Relaxed crystal structures

Ta2VOs (Fm-3m), relaxed in r2SCAN:
{"group": "Fm-3m", "cell": {"a": 6.309}, "sites": [["Ta", "8c", 0.25, 0.25, 0.25], ["V", "4a", 0, 0, 0], ["Os", "4b", 0.5, 0.5, 0.5]]}

Ta2MnOs (Fm-3m), relaxed in r2SCAN:
{"group": "Fm-3m", "cell": {"a": 6.246}, "sites": [["Ta", "8c", 0.25, 0.25, 0.25], ["Mn", "4a", 0, 0, 0], ["Os", "4b", 0.5, 0.5, 0.5]]}

Ta2VIr (Fm-3m), relaxed in r2SCAN:
{"group": "Fm-3m", "cell": {"a": 6.307}, "sites": [["Ta", "8c", 0.25, 0.25, 0.25], ["V", "4a", 0, 0, 0], ["Ir", "4b", 0.5, 0.5, 0.5]]}

Ta2NbRu (Fm-3m), relaxed in r2SCAN:
{"group": "Fm-3m", "cell": {"a": 6.424}, "sites": [["Ta", "8c", 0.25, 0.25, 0.25], ["Nb", "4a", 0, 0, 0], ["Ru", "4b", 0.5, 0.5, 0.5]]}

Ta2NbOs (Fm-3m), relaxed in r2SCAN:
{"group": "Fm-3m", "cell": {"a": 6.435}, "sites": [["Ta", "8c", 0.25, 0.25, 0.25], ["Nb", "4a", 0, 0, 0], ["Os", "4b", 0.5, 0.5, 0.5]]}

Ta2CrRe (Fm-3m), relaxed in r2SCAN:
{"group": "Fm-3m", "cell": {"a": 6.294}, "sites": [["Ta", "8c", 0.25, 0.25, 0.25], ["Cr", "4a", 0, 0, 0], ["Re", "4b", 0.5, 0.5, 0.5]]}

Ta2CrRe (Fm-3m), no spin, relaxed in r2SCAN:
{"group": "Fm-3m", "cell": {"a": 6.283}, "sites": [["Ta", "8c", 0.25, 0.25, 0.25], ["Cr", "4a", 0, 0, 0], ["Re", "4b", 0.5, 0.5, 0.5]]}

Ta2NbRe (Fm-3m), relaxed in r2SCAN:
{"group": "Fm-3m", "cell": {"a": 6.464}, "sites": [["Ta", "8c", 0.25, 0.25, 0.25], ["Nb", "4a", 0, 0, 0], ["Re", "4b", 0.5, 0.5, 0.5]]}

Ta2ReTc (Fm-3m), relaxed in r2SCAN:
{"group": "Fm-3m", "cell": {"a": 6.359}, "sites": [["Ta", "8c", 0.25, 0.25, 0.25], ["Re", "4a", 0, 0, 0], ["Tc", "4b", 0.5, 0.5, 0.5]]}
